Relaxed structures from a DFT study of Ir on W's site in free-standing monolayer 2H-WS2

They can include metastable forms and reference structures, such as a clean host or a free molecule. Learned potentials proposed many of the starting structures, and made any amorphous part.

A slab (IrS72W35, charge +2, net moment 1 μB), relaxed in r2SCAN+rVV10:
108
Lattice="19.0199 0 0 -9.5099 16.4717 0 0 0 19" pbc="T T F"
S 3.156 1.829 7.94
S 6.333 1.831 7.936
S 9.51 1.829 7.934
S 12.686 1.831 7.936
S 15.863 1.829 7.94
S 0 1.924 7.921
S -1.589 4.617 7.931
S 1.589 4.617 7.931
S 4.755 4.575 7.933
S 7.924 4.569 7.935
S 11.095 4.569 7.935
S 14.264 4.575 7.933
S -3.174 7.332 7.935
S 0 7.345 7.932
S 3.174 7.332 7.935
S 6.339 7.312 7.934
S 9.51 7.306 7.934
S 12.68 7.312 7.933
S 7.92 10.042 7.934
S 11.099 10.042 7.934
S -4.758 10.064 7.935
S -1.587 10.077 7.935
S 1.587 10.077 7.935
S 4.757 10.064 7.935
S -6.332 12.799 7.92
S -3.173 12.815 7.938
S 0 12.82 7.935
S 3.173 12.815 7.938
S 6.332 12.799 7.92
S 9.51 12.763 7.932
S -4.767 15.552 7.931
S -1.591 15.562 7.937
S 1.59 15.562 7.937
S 4.767 15.552 7.931
S -7.986 15.555 7.994
S 7.986 15.555 7.994
W 6.327 0.003 9.5
W 9.51 0.005 9.5
W 12.693 0.003 9.5
Ir 0 0.182 9.5
W 4.747 2.748 9.5
W 7.923 2.741 9.5
W 11.096 2.741 9.5
W 14.272 2.748 9.5
W -1.579 2.8 9.5
W 1.578 2.799 9.5
W 0 5.522 9.5
W 3.179 5.503 9.5
W 6.339 5.484 9.5
W 9.51 5.481 9.499
W 12.681 5.484 9.499
W 15.841 5.503 9.5
W -1.588 8.248 9.5
W 1.587 8.248 9.5
W 4.76 8.235 9.5
W 7.923 8.218 9.5
W 11.096 8.218 9.5
W 14.26 8.235 9.499
W 9.51 10.945 9.5
W -3.175 10.984 9.5
W 0 10.991 9.5
W 3.175 10.984 9.5
W 6.343 10.974 9.5
W 12.677 10.974 9.5
W 7.92 13.643 9.5
W 11.1 13.643 9.5
W -4.766 13.726 9.5
W -1.587 13.732 9.5
W 1.587 13.732 9.5
W 4.766 13.726 9.5
W -6.337 16.46 9.5
W 6.337 16.46 9.5
S -7.986 15.555 11.007
S 7.986 15.555 11.007
S 3.156 1.829 11.059
S 6.333 1.831 11.063
S 9.51 1.829 11.065
S 12.686 1.831 11.063
S 15.863 1.829 11.059
S 0 1.924 11.079
S -1.589 4.617 11.068
S 1.589 4.617 11.068
S 4.755 4.575 11.066
S 7.924 4.569 11.064
S 11.095 4.569 11.064
S 14.264 4.575 11.066
S -3.174 7.332 11.064
S 0 7.345 11.067
S 3.174 7.332 11.064
S 6.339 7.311 11.066
S 9.51 7.306 11.065
S 12.68 7.311 11.065
S 7.92 10.042 11.066
S 11.099 10.042 11.066
S -4.757 10.064 11.064
S -1.587 10.076 11.064
S 1.587 10.077 11.064
S 4.757 10.064 11.064
S -6.332 12.799 11.08
S -3.173 12.815 11.062
S 0 12.82 11.064
S 3.173 12.815 11.062
S 6.332 12.799 11.08
S 9.51 12.762 11.069
S -4.767 15.552 11.069
S -1.59 15.562 11.062
S 1.59 15.562 11.062
S 4.767 15.552 11.069

A slab (IrS72W35, charge +2, net moment 1 μB), relaxed in r2SCAN+rVV10:
108
Lattice="19.0199 0 0 -9.5099 16.4717 0 0 0 19" pbc="T T F"
S 3.156 1.826 7.94
S 6.334 1.828 7.936
S 9.51 1.826 7.934
S 12.686 1.828 7.937
S 15.864 1.826 7.941
S 0 1.921 7.922
S -1.589 4.614 7.931
S 1.589 4.614 7.931
S 4.755 4.572 7.934
S 7.925 4.566 7.935
S 11.095 4.566 7.935
S 14.265 4.572 7.934
S -3.174 7.329 7.935
S 0 7.342 7.933
S 3.174 7.329 7.935
S 6.339 7.308 7.934
S 9.51 7.303 7.935
S 12.681 7.308 7.934
S 7.92 10.039 7.934
S 11.099 10.039 7.934
S -4.757 10.061 7.935
S -1.587 10.073 7.936
S 1.587 10.073 7.936
S 4.757 10.061 7.935
S -6.332 12.796 7.919
S -3.173 12.812 7.938
S 0 12.816 7.936
S 3.173 12.812 7.938
S 6.332 12.796 7.92
S 9.51 12.759 7.931
S -4.767 15.549 7.931
S 4.767 15.549 7.931
S -1.59 15.559 7.938
S 1.591 15.559 7.938
S -7.986 15.552 7.993
S 7.986 15.552 7.994
W 6.327 0 9.5
W 9.51 0.002 9.5
W 12.693 0 9.5
Ir 0 0.178 9.5
W 4.747 2.745 9.5
W 7.924 2.738 9.5
W 11.096 2.738 9.5
W 14.273 2.745 9.5
W -1.578 2.797 9.5
W 1.579 2.797 9.5
W 0 5.519 9.5
W 3.179 5.5 9.5
W 6.339 5.481 9.5
W 9.51 5.478 9.5
W 12.681 5.481 9.5
W 15.841 5.5 9.5
W -1.587 8.245 9.5
W 1.587 8.245 9.5
W 4.76 8.232 9.5
W 7.924 8.215 9.5
W 11.096 8.215 9.5
W 14.26 8.232 9.5
W 9.51 10.942 9.5
W -3.175 10.981 9.5
W 0 10.987 9.5
W 3.175 10.981 9.5
W 6.343 10.971 9.5
W 12.677 10.971 9.5
W 7.92 13.64 9.5
W 11.1 13.64 9.5
W -4.766 13.723 9.5
W -1.587 13.729 9.5
W 1.587 13.729 9.5
W 4.766 13.723 9.5
W -6.337 16.457 9.5
W 6.337 16.457 9.5
S -7.986 15.552 11.006
S 7.986 15.552 11.006
S 3.156 1.826 11.059
S 6.334 1.828 11.063
S 9.51 1.826 11.066
S 12.686 1.828 11.064
S 15.864 1.826 11.06
S 0 1.921 11.079
S -1.589 4.614 11.069
S 1.589 4.614 11.069
S 4.755 4.572 11.066
S 7.924 4.566 11.065
S 11.095 4.566 11.065
S 14.265 4.572 11.067
S -3.174 7.329 11.065
S 0 7.342 11.067
S 3.174 7.329 11.065
S 6.339 7.308 11.066
S 9.51 7.303 11.066
S 12.681 7.308 11.066
S 7.921 10.039 11.066
S 11.1 10.039 11.066
S -4.757 10.061 11.065
S -1.587 10.074 11.064
S 1.587 10.074 11.064
S 4.757 10.061 11.065
S -6.332 12.796 11.08
S -3.173 12.812 11.062
S 0 12.817 11.064
S 3.173 12.812 11.062
S 6.332 12.796 11.081
S 9.51 12.759 11.069
S -4.767 15.549 11.068
S 4.767 15.549 11.069
S -1.59 15.559 11.062
S 1.59 15.559 11.062

A slab (IrS72W35, net moment 1 μB), relaxed in r2SCAN+rVV10:
108
Lattice="19.0199 0 0 -9.5099 16.4717 0 0 0 19" pbc="T T F"
S 0.003 2.06 7.71
S 3.196 1.85 7.828
S 1.61 4.681 7.828
S -7.878 15.492 7.813
S 6.364 1.833 7.874
S 9.534 1.829 7.907
S 12.71 1.818 7.936
S 14.274 4.549 7.922
S -1.603 4.626 7.882
S 4.779 4.599 7.864
S 7.947 4.578 7.898
S 11.113 4.566 7.919
S -3.18 7.333 7.905
S 6.355 7.331 7.903
S 9.52 7.317 7.92
S 12.682 7.31 7.921
S -0.006 7.366 7.877
S 3.183 7.362 7.881
S -4.764 10.061 7.911
S -1.593 10.08 7.9
S 1.584 10.088 7.901
S 4.755 10.078 7.917
S 7.922 10.062 7.936
S 11.082 10.058 7.931
S -6.338 12.783 7.888
S -3.171 12.809 7.896
S 0.001 12.819 7.906
S 3.174 12.817 7.934
S -4.733 15.548 7.86
S -1.575 15.558 7.894
S 1.596 15.554 7.921
S 15.877 1.746 7.968
S 6.338 12.815 7.985
S 9.452 12.803 7.975
S 4.786 15.54 7.989
S 8.021 15.567 8.15
Ir 0.3 0.338 9.194
W 6.336 0.005 9.44
W -1.538 2.786 9.424
W 1.592 2.844 9.356
W 4.763 2.758 9.412
W 0.014 5.534 9.425
W 3.188 5.522 9.425
W -4.761 13.733 9.447
W -6.338 16.456 9.387
W 9.509 0.001 9.47
W 7.934 2.744 9.455
W 11.11 2.739 9.483
W 14.298 2.729 9.5
W -3.171 5.503 9.467
W 6.349 5.492 9.451
W 9.521 5.484 9.476
W 12.694 5.479 9.484
W -4.755 8.236 9.478
W 4.758 8.239 9.464
W 7.929 8.226 9.484
W 11.101 8.225 9.487
W -1.588 8.251 9.46
W 1.584 8.253 9.451
W -3.177 10.985 9.466
W -0.009 10.989 9.467
W 3.16 10.979 9.483
W 6.324 10.955 9.506
W 9.503 10.961 9.512
W 12.679 10.977 9.478
W -1.592 13.731 9.461
W 1.574 13.724 9.484
W 4.732 13.703 9.538
W 11.101 13.664 9.462
W 3.163 16.464 9.502
W 7.879 13.669 9.628
W 6.347 16.402 9.618
S 3.15 1.843 10.935
S 0.043 1.883 10.913
S -8.03 15.573 10.885
S 6.324 1.837 10.997
S 9.506 1.83 11.032
S -1.555 4.602 10.997
S 1.603 4.61 10.976
S 4.753 4.571 10.992
S 7.923 4.568 11.023
S 11.103 4.568 11.044
S 14.288 4.571 11.048
S -3.161 7.329 11.033
S 0.004 7.335 11.012
S 3.168 7.324 11.012
S 6.335 7.305 11.03
S 9.515 7.305 11.046
S 12.69 7.311 11.047
S 4.732 10.04 11.05
S -4.752 10.069 11.039
S -1.592 10.074 11.029
S 1.569 10.063 11.032
S -6.324 12.817 11.033
S -3.182 12.824 11.019
S -0.022 12.813 11.035
S -4.788 15.577 10.992
S -1.604 15.564 11.019
S 1.561 15.554 11.049
S 12.695 1.831 11.057
S 15.923 1.831 11.061
S 7.918 10.036 11.067
S 11.108 10.05 11.056
S 6.271 12.729 11.119
S 3.128 12.789 11.067
S 9.536 12.784 11.092
S 4.688 15.532 11.104
S 7.715 15.392 11.29

A slab (IrS72W35, net moment 1 μB), relaxed in r2SCAN+rVV10:
108
Lattice="19.0199 0 0 -9.5099 16.4717 0 0 0 19" pbc="T T F"
S -7.912 15.477 7.846
S 3.115 1.823 7.911
S 6.317 1.828 7.901
S 9.509 1.826 7.904
S 12.699 1.831 7.917
S 15.881 1.84 7.944
S -0.022 1.975 7.912
S -1.596 4.639 7.926
S 1.577 4.629 7.923
S 4.738 4.57 7.903
S 7.916 4.562 7.903
S 11.097 4.563 7.909
S 14.271 4.575 7.918
S -3.172 7.341 7.913
S 3.168 7.34 7.907
S 6.331 7.305 7.903
S 9.507 7.296 7.902
S 12.685 7.304 7.907
S -0.001 7.356 7.912
S 7.912 10.029 7.9
S 11.106 10.024 7.895
S -4.749 10.059 7.898
S -1.581 10.081 7.906
S 1.591 10.085 7.907
S 4.758 10.068 7.903
S 9.503 12.719 7.873
S -6.328 12.773 7.865
S -3.167 12.811 7.896
S 0.008 12.823 7.903
S 3.188 12.823 7.911
S 6.348 12.803 7.89
S -4.765 15.545 7.883
S -1.588 15.56 7.901
S 1.603 15.564 7.909
S 4.802 15.564 7.915
S 8.056 15.548 7.996
W 11.072 13.614 9.423
W -4.768 13.716 9.446
W -6.373 16.43 9.429
W 9.511 0 9.466
W 12.705 0.001 9.474
W 4.724 2.738 9.463
W 7.913 2.734 9.464
W 11.096 2.736 9.472
W -1.576 2.843 9.515
W 1.547 2.81 9.491
W 14.276 2.752 9.487
W -3.184 5.524 9.486
W -0.007 5.547 9.489
W 3.176 5.515 9.473
W 6.328 5.476 9.466
W 9.505 5.473 9.467
W 12.68 5.482 9.475
W -4.758 8.241 9.471
W 4.756 8.24 9.468
W 7.919 8.208 9.465
W 11.096 8.208 9.465
W -1.586 8.262 9.477
W 1.588 8.261 9.474
W 9.514 10.925 9.457
W -6.332 10.967 9.457
W -3.172 10.986 9.464
W 0.004 10.999 9.469
W 3.18 10.989 9.469
W 6.34 10.976 9.467
W 7.965 13.611 9.467
W -1.586 13.731 9.462
W 1.595 13.734 9.469
W 4.783 13.73 9.473
W -3.189 16.467 9.457
W 6.377 16.456 9.489
Ir -0.142 0.376 9.572
S -8.052 15.554 10.882
S 3.134 1.795 11.011
S 6.315 1.821 11.02
S 9.502 1.824 11.03
S 12.685 1.827 11.038
S 1.594 4.64 11.046
S 4.745 4.563 11.032
S 7.915 4.56 11.028
S 11.089 4.564 11.034
S 14.26 4.582 11.048
S 3.175 7.343 11.036
S 6.334 7.305 11.029
S 9.506 7.3 11.029
S 12.679 7.313 11.034
S -3.178 7.355 11.043
S 0.002 7.37 11.049
S 7.92 10.032 11.026
S 11.106 10.032 11.024
S -4.756 10.072 11.03
S -1.585 10.092 11.034
S 1.591 10.09 11.035
S 4.761 10.068 11.032
S 9.529 12.728 11.027
S -6.348 12.799 11.019
S -3.18 12.82 11.019
S 0.002 12.827 11.03
S 3.185 12.821 11.029
S 6.353 12.797 11.05
S -4.791 15.546 11.006
S 8 15.537 11.004
S -1.597 15.56 11.022
S 1.595 15.562 11.03
S 4.784 15.556 11.04
S 15.86 1.835 11.052
S -1.602 4.665 11.068
S -0.004 2.044 11.154

A slab (IrS72W35, net moment 3 μB), relaxed in r2SCAN+rVV10:
108
Lattice="19.0199 0 0 -9.5099 16.4717 0 0 0 19" pbc="T T F"
S 3.18 1.844 7.931
S 6.349 1.832 7.93
S 9.517 1.83 7.933
S 12.689 1.828 7.94
S -1.583 4.594 7.938
S 1.59 4.615 7.927
S 4.762 4.584 7.931
S 7.931 4.575 7.932
S 11.101 4.572 7.936
S 14.271 4.569 7.94
S -3.17 7.324 7.936
S -0.001 7.334 7.936
S 3.172 7.331 7.932
S 6.342 7.319 7.932
S 9.513 7.316 7.932
S 12.684 7.315 7.933
S -4.754 10.064 7.931
S -1.586 10.069 7.932
S 1.581 10.069 7.934
S 4.747 10.06 7.932
S 7.921 10.056 7.931
S 11.098 10.057 7.93
S -6.329 12.802 7.915
S -3.167 12.809 7.93
S -0.003 12.811 7.932
S 3.158 12.806 7.936
S 6.308 12.787 7.927
S 9.503 12.796 7.931
S 4.74 15.546 7.938
S -7.918 15.553 7.931
S -4.741 15.552 7.915
S -1.582 15.557 7.931
S 1.582 15.555 7.936
S 15.867 1.821 7.958
S 0.033 1.885 7.955
S 7.894 15.501 7.955
W 3.204 0.008 9.475
W 9.509 0 9.497
Ir 18.705 0.182 9.546
W 7.932 2.745 9.495
W 11.1 2.743 9.499
W 14.271 2.742 9.505
W -1.56 2.788 9.513
W 1.632 2.812 9.503
W 4.767 2.752 9.492
W -3.171 5.498 9.502
W 0.001 5.511 9.503
W 3.177 5.507 9.498
W 6.346 5.492 9.495
W 9.514 5.488 9.496
W 12.685 5.488 9.499
W -4.756 8.237 9.497
W -1.587 8.244 9.499
W 1.586 8.243 9.498
W 4.756 8.235 9.496
W 7.927 8.23 9.495
W 11.099 8.23 9.495
W -6.337 10.981 9.491
W -3.171 10.982 9.494
W -0.004 10.984 9.497
W 3.164 10.977 9.498
W 6.33 10.967 9.497
W 9.51 10.968 9.492
W -4.755 13.727 9.486
W -1.586 13.727 9.494
W 1.577 13.724 9.499
W 4.738 13.715 9.502
W 7.891 13.653 9.503
W 11.105 13.693 9.474
W 6.315 16.429 9.513
W -3.168 16.469 9.491
W 3.163 16.469 9.502
S 3.186 1.83 11.049
S 9.518 12.798 11.049
S -7.967 15.581 10.984
S 6.347 1.83 11.055
S 9.512 1.829 11.06
S 12.682 1.828 11.065
S 15.86 1.824 11.064
S 0.033 1.914 11.085
S -1.585 4.605 11.074
S 1.597 4.619 11.075
S 4.764 4.58 11.059
S 7.93 4.574 11.058
S 11.098 4.574 11.06
S 14.268 4.574 11.065
S -3.172 7.33 11.062
S 0 7.338 11.064
S 3.174 7.331 11.062
S 6.343 7.319 11.059
S 9.513 7.317 11.058
S 12.682 7.319 11.06
S -4.757 10.069 11.057
S -1.589 10.072 11.061
S 1.58 10.069 11.062
S 4.748 10.058 11.062
S 7.925 10.056 11.058
S 11.099 10.06 11.055
S -6.338 12.815 11.054
S -3.173 12.813 11.054
S -0.007 12.812 11.061
S 3.155 12.803 11.064
S 6.308 12.78 11.075
S 4.729 15.542 11.073
S 7.869 15.487 11.085
S -4.757 15.553 11.055
S -1.588 15.557 11.057
S 1.576 15.554 11.062

A slab (IrS72W35, net moment 1 μB), relaxed in r2SCAN+rVV10:
108
Lattice="19.0199 0 0 -9.5099 16.4717 0 0 0 19" pbc="T T F"
S 7.912 15.472 7.846
S 3.142 1.838 7.945
S 6.324 1.83 7.918
S 9.513 1.824 7.905
S 12.706 1.825 7.902
S 15.908 1.82 7.913
S 0.026 1.971 7.916
S -1.574 4.628 7.924
S 1.599 4.638 7.927
S 4.752 4.573 7.92
S 7.926 4.561 7.91
S 11.106 4.56 7.904
S 14.285 4.568 7.904
S -3.166 7.338 7.908
S 3.174 7.339 7.914
S 6.337 7.302 7.908
S 9.516 7.294 7.903
S 12.692 7.303 7.904
S 0.003 7.354 7.913
S 7.916 10.021 7.897
S 11.11 10.027 7.902
S -4.756 10.067 7.905
S -1.589 10.083 7.909
S 1.583 10.079 7.908
S 4.752 10.056 7.9
S 9.518 12.717 7.876
S -6.347 12.802 7.891
S -3.186 12.822 7.913
S -0.006 12.821 7.905
S 3.169 12.808 7.898
S 6.33 12.77 7.867
S 4.768 15.542 7.885
S -4.801 15.563 7.916
S -1.601 15.562 7.91
S 1.59 15.558 7.902
S -8.056 15.548 7.999
W 7.949 13.61 9.426
W 4.77 13.714 9.448
W 6.375 16.427 9.431
W 6.317 -0.001 9.475
W 9.511 -0.002 9.467
W 7.927 2.734 9.473
W 11.109 2.732 9.465
W 14.299 2.736 9.464
W -1.544 2.808 9.492
W 1.58 2.842 9.517
W 4.747 2.75 9.488
W -3.173 5.513 9.474
W 0.01 5.546 9.49
W 3.186 5.522 9.488
W 6.342 5.48 9.477
W 9.518 5.471 9.468
W 12.695 5.474 9.467
W -4.754 8.238 9.469
W 4.761 8.239 9.473
W 7.927 8.206 9.467
W 11.104 8.206 9.466
W -1.585 8.259 9.476
W 1.588 8.26 9.478
W 9.508 10.923 9.46
W -6.337 10.975 9.468
W -3.178 10.988 9.471
W -0.002 10.997 9.471
W 3.174 10.984 9.466
W 6.334 10.964 9.459
W 11.056 13.61 9.468
W -4.781 13.729 9.474
W -1.593 13.732 9.47
W 1.588 13.729 9.464
W -6.375 16.455 9.49
W 3.192 16.465 9.458
Ir 0.141 0.372 9.574
S 8.052 15.549 10.884
S 6.338 1.825 11.039
S 9.521 1.822 11.031
S 12.707 1.82 11.021
S 15.889 1.793 11.013
S -1.592 4.639 11.047
S 4.763 4.58 11.05
S 7.933 4.562 11.035
S 11.108 4.557 11.029
S 14.278 4.561 11.033
S -3.173 7.341 11.037
S 6.344 7.31 11.036
S 9.517 7.297 11.031
S 12.689 7.303 11.031
S 3.18 7.353 11.045
S 7.916 10.03 11.026
S 11.103 10.03 11.028
S -4.758 10.066 11.034
S -1.589 10.088 11.036
S 1.588 10.09 11.036
S 4.758 10.069 11.033
S 9.493 12.725 11.029
S -3.183 12.82 11.031
S 0 12.825 11.031
S 3.181 12.818 11.021
S 6.349 12.796 11.022
S -7.998 15.536 11.004
S 4.793 15.544 11.008
S -4.782 15.555 11.041
S -1.593 15.56 11.03
S 1.6 15.558 11.023
S 3.163 1.834 11.054
S 1.605 4.664 11.07
S 0 7.368 11.05
S -6.352 12.796 11.052
S 0.007 2.043 11.154

A slab (IrS72W35, charge +1), relaxed in r2SCAN+rVV10:
108
Lattice="19.0199 0 0 -9.5099 16.4717 0 0 0 19" pbc="T T F"
S 7.657 15.402 7.729
S 6.274 12.744 7.945
S 4.663 15.532 7.945
S 6.335 1.836 8.049
S 9.503 1.833 8.015
S 12.677 1.834 7.985
S 15.892 1.834 7.967
S -1.561 4.588 8.033
S 4.758 4.567 8.049
S 7.924 4.574 8.022
S 11.096 4.577 8.001
S 14.276 4.578 7.993
S -3.164 7.322 8.012
S 0.005 7.316 8.03
S 3.169 7.309 8.031
S 6.339 7.313 8.015
S 9.513 7.32 8.001
S 12.683 7.322 7.999
S 4.736 10.041 8
S -4.75 10.07 8.012
S -1.589 10.063 8.02
S 1.571 10.052 8.016
S 7.928 10.061 7.985
S 11.103 10.074 7.993
S -6.317 12.825 8.033
S -3.171 12.817 8.031
S -0.019 12.806 8.016
S 3.125 12.785 7.982
S 9.535 12.845 7.968
S -1.595 15.56 8.032
S 1.554 15.552 8
S 0.012 1.792 8.145
S 3.167 1.828 8.103
S 1.596 4.567 8.06
S -7.951 15.586 8.147
S -4.756 15.57 8.061
W 7.864 13.733 9.429
W 6.316 16.414 9.426
W 12.659 -0.001 9.547
W 14.28 2.733 9.539
W 6.329 10.963 9.547
W 9.508 10.999 9.54
W 4.72 13.706 9.515
W 6.353 0.006 9.613
W 9.51 0.003 9.581
W 11.103 2.747 9.563
W -1.563 2.769 9.596
W 4.771 2.754 9.632
W 7.936 2.751 9.593
W 0.01 5.502 9.609
W 3.182 5.497 9.613
W 6.35 5.496 9.593
W 9.518 5.495 9.571
W 12.687 5.488 9.56
W 15.847 5.49 9.574
W -1.586 8.235 9.585
W 1.585 8.235 9.592
W 4.758 8.234 9.581
W 7.93 8.241 9.563
W 11.097 8.242 9.56
W 14.263 8.234 9.569
W -3.171 10.979 9.585
W -0.005 10.978 9.583
W 3.16 10.973 9.567
W 12.679 10.978 9.574
W -7.894 13.733 9.597
W -4.739 13.728 9.609
W -1.585 13.726 9.592
W 1.574 13.72 9.567
W 1.595 2.785 9.671
W -6.299 16.459 9.671
Ir 0.267 0.153 9.854
S 7.943 15.567 10.955
S 9.532 1.836 11.143
S 12.699 1.827 11.112
S 15.859 1.758 11.072
S 7.946 4.587 11.149
S 11.107 4.576 11.127
S 14.266 4.553 11.12
S -3.18 7.32 11.138
S 6.356 7.336 11.143
S 9.517 7.33 11.128
S 12.676 7.318 11.126
S -4.76 10.057 11.139
S -1.588 10.064 11.148
S 1.585 10.071 11.146
S 4.756 10.073 11.131
S 7.932 10.083 11.113
S 11.077 10.077 11.12
S 0.005 12.808 11.146
S 3.169 12.81 11.12
S 6.334 12.824 11.062
S 9.453 12.854 11.073
S 4.764 15.544 11.062
S 1.592 15.553 11.131
S 3.204 1.85 11.219
S 6.371 1.839 11.178
S -1.601 4.597 11.156
S 1.6 4.629 11.199
S 4.778 4.597 11.177
S -0.004 7.337 11.161
S 3.18 7.339 11.16
S -6.329 12.786 11.156
S -3.157 12.798 11.161
S -4.699 15.542 11.2
S -1.563 15.555 11.16
S -0.004 1.956 11.271
S -7.817 15.49 11.271

A slab (IrS72W35, charge +1), relaxed in r2SCAN+rVV10:
108
Lattice="19.0199 0 0 -9.5099 16.4717 0 0 0 19" pbc="T T F"
S 3.144 1.828 7.943
S 6.325 1.828 7.939
S 9.51 1.825 7.936
S 12.694 1.828 7.939
S 15.875 1.828 7.943
S 0 1.987 7.892
S -1.592 4.636 7.933
S 1.591 4.636 7.933
S 4.75 4.574 7.934
S 7.922 4.562 7.937
S 11.098 4.562 7.937
S 14.269 4.574 7.934
S -3.174 7.341 7.935
S 3.173 7.341 7.935
S 6.335 7.306 7.935
S 9.51 7.297 7.935
S 12.684 7.306 7.935
S 0 7.359 7.932
S 7.914 10.026 7.935
S 11.106 10.026 7.935
S -4.759 10.067 7.935
S -1.588 10.086 7.936
S 1.588 10.086 7.936
S 4.759 10.067 7.935
S 9.51 12.711 7.918
S -6.351 12.8 7.918
S -3.183 12.82 7.941
S 0 12.826 7.937
S 3.183 12.82 7.941
S 6.351 12.8 7.917
S -4.79 15.553 7.934
S -1.598 15.563 7.94
S 1.597 15.563 7.94
S 4.789 15.553 7.935
S -8.044 15.558 8.019
S 8.043 15.559 8.019
W 6.314 0 9.5
W 9.51 0.002 9.5
W 12.705 0 9.5
Ir 0 0.298 9.5
W 4.738 2.748 9.5
W 7.92 2.736 9.5
W 11.099 2.736 9.5
W 14.281 2.748 9.5
W -1.57 2.817 9.5
W 1.569 2.817 9.5
W -3.18 5.514 9.5
W 0 5.54 9.5
W 3.18 5.514 9.5
W 6.335 5.479 9.5
W 9.51 5.473 9.5
W 12.684 5.479 9.5
W 4.759 8.239 9.5
W 7.921 8.206 9.5
W 11.098 8.206 9.5
W 14.261 8.239 9.5
W -1.588 8.258 9.5
W 1.587 8.258 9.5
W 9.51 10.918 9.5
W -3.179 10.988 9.5
W 0 10.998 9.5
W 3.179 10.988 9.5
W 6.34 10.975 9.5
W 12.68 10.974 9.5
W 7.967 13.604 9.5
W 11.053 13.604 9.5
W -4.783 13.726 9.5
W -1.592 13.734 9.5
W 1.591 13.734 9.5
W 4.782 13.727 9.5
W -6.365 16.458 9.5
W 6.364 16.458 9.5
S -8.044 15.558 10.981
S 8.044 15.558 10.981
S 3.145 1.828 11.057
S 6.325 1.828 11.061
S 9.51 1.825 11.064
S 12.694 1.828 11.061
S 15.875 1.828 11.057
S 0 1.986 11.108
S -1.592 4.636 11.067
S 1.591 4.636 11.067
S 4.75 4.574 11.066
S 7.922 4.562 11.063
S 11.098 4.562 11.063
S 14.269 4.574 11.066
S -3.174 7.341 11.065
S 3.173 7.341 11.065
S 6.335 7.306 11.065
S 9.51 7.297 11.065
S 12.684 7.306 11.065
S 0 7.359 11.068
S 7.913 10.026 11.064
S 11.106 10.026 11.064
S -4.759 10.067 11.065
S -1.588 10.086 11.064
S 1.588 10.086 11.064
S 4.759 10.067 11.065
S 9.51 12.71 11.082
S -6.351 12.8 11.082
S -3.183 12.82 11.059
S 0 12.826 11.063
S 3.183 12.82 11.059
S 6.351 12.8 11.082
S -4.79 15.553 11.066
S -1.598 15.563 11.06
S 1.597 15.563 11.06
S 4.79 15.553 11.066

A slab (IrS72W35, charge +1, net moment 2 μB), relaxed in r2SCAN+rVV10:
108
Lattice="19.0199 0 0 -9.5099 16.4717 0 0 0 19" pbc="T T F"
S 3.174 1.829 7.923
S 6.35 1.833 7.929
S 9.51 1.834 7.942
S -1.596 4.585 7.935
S 1.58 4.572 7.934
S 4.757 4.577 7.937
S 7.925 4.583 7.942
S 11.088 4.582 7.949
S -3.173 7.317 7.946
S 0.002 7.314 7.945
S 3.173 7.316 7.945
S 6.342 7.327 7.946
S 9.506 7.329 7.949
S 12.673 7.325 7.948
S -4.747 10.053 7.941
S -1.575 10.054 7.942
S 1.593 10.06 7.946
S 11.089 10.071 7.946
S -6.306 12.781 7.93
S -3.143 12.792 7.93
S 0.014 12.802 7.942
S -7.796 15.482 7.854
S -4.694 15.535 7.911
S -1.563 15.551 7.934
S 1.587 15.555 7.947
S -0.029 1.823 7.953
S 12.665 1.834 7.953
S 15.816 1.829 7.969
S 14.25 4.581 7.952
S 4.761 10.069 7.952
S 7.928 10.079 7.955
S 3.175 12.809 7.955
S 6.34 12.828 7.967
S 9.495 12.838 7.96
S 4.745 15.555 7.959
S 7.954 15.613 8.056
Ir -9.227 16.441 9.393
W 6.362 -0.001 9.491
W 9.512 0.002 9.505
W 12.665 0.002 9.519
W 1.571 2.743 9.488
W 4.759 2.739 9.49
W 7.923 2.748 9.502
W 11.083 2.751 9.513
W 14.239 2.756 9.523
W 17.378 2.781 9.514
W -0.002 5.481 9.506
W 3.168 5.478 9.503
W 6.338 5.492 9.505
W 9.505 5.497 9.511
W 12.669 5.499 9.514
W 15.843 5.491 9.512
W -1.584 8.228 9.508
W 1.588 8.228 9.508
W 4.758 8.233 9.511
W 7.924 8.243 9.514
W 11.091 8.244 9.512
W 14.264 8.232 9.51
W -6.331 10.969 9.504
W -3.159 10.971 9.503
W 0.007 10.973 9.507
W 3.172 10.976 9.514
W 6.343 10.987 9.52
W 9.515 10.997 9.515
W -7.874 13.72 9.489
W -4.722 13.712 9.489
W -1.572 13.719 9.5
W 1.586 13.724 9.512
W 4.747 13.729 9.529
W 7.903 13.747 9.542
W -6.282 16.435 9.464
W 15.779 0.017 9.562
S -0.04 1.783 11.017
S 3.167 1.809 11.037
S -7.852 15.532 11.033
S 6.339 1.827 11.059
S 9.499 1.832 11.071
S 12.655 1.836 11.084
S 15.818 1.855 11.097
S -1.587 4.589 11.084
S 1.58 4.552 11.065
S 4.753 4.563 11.062
S 7.919 4.577 11.07
S 11.084 4.583 11.077
S 14.25 4.591 11.081
S -3.171 7.32 11.074
S 0.003 7.312 11.069
S 3.17 7.308 11.069
S 6.34 7.319 11.074
S 9.507 7.327 11.076
S 12.674 7.328 11.076
S -4.746 10.061 11.07
S -1.579 10.058 11.07
S 1.587 10.056 11.074
S 4.756 10.062 11.077
S 7.932 10.075 11.079
S 11.098 10.075 11.075
S -6.306 12.799 11.057
S -3.152 12.801 11.064
S 0.003 12.804 11.071
S 3.16 12.803 11.082
S 6.329 12.809 11.095
S 9.525 12.844 11.07
S -4.719 15.543 11.052
S 4.705 15.547 11.11
S 7.827 15.547 11.146
S -1.577 15.552 11.064
S 1.572 15.554 11.077
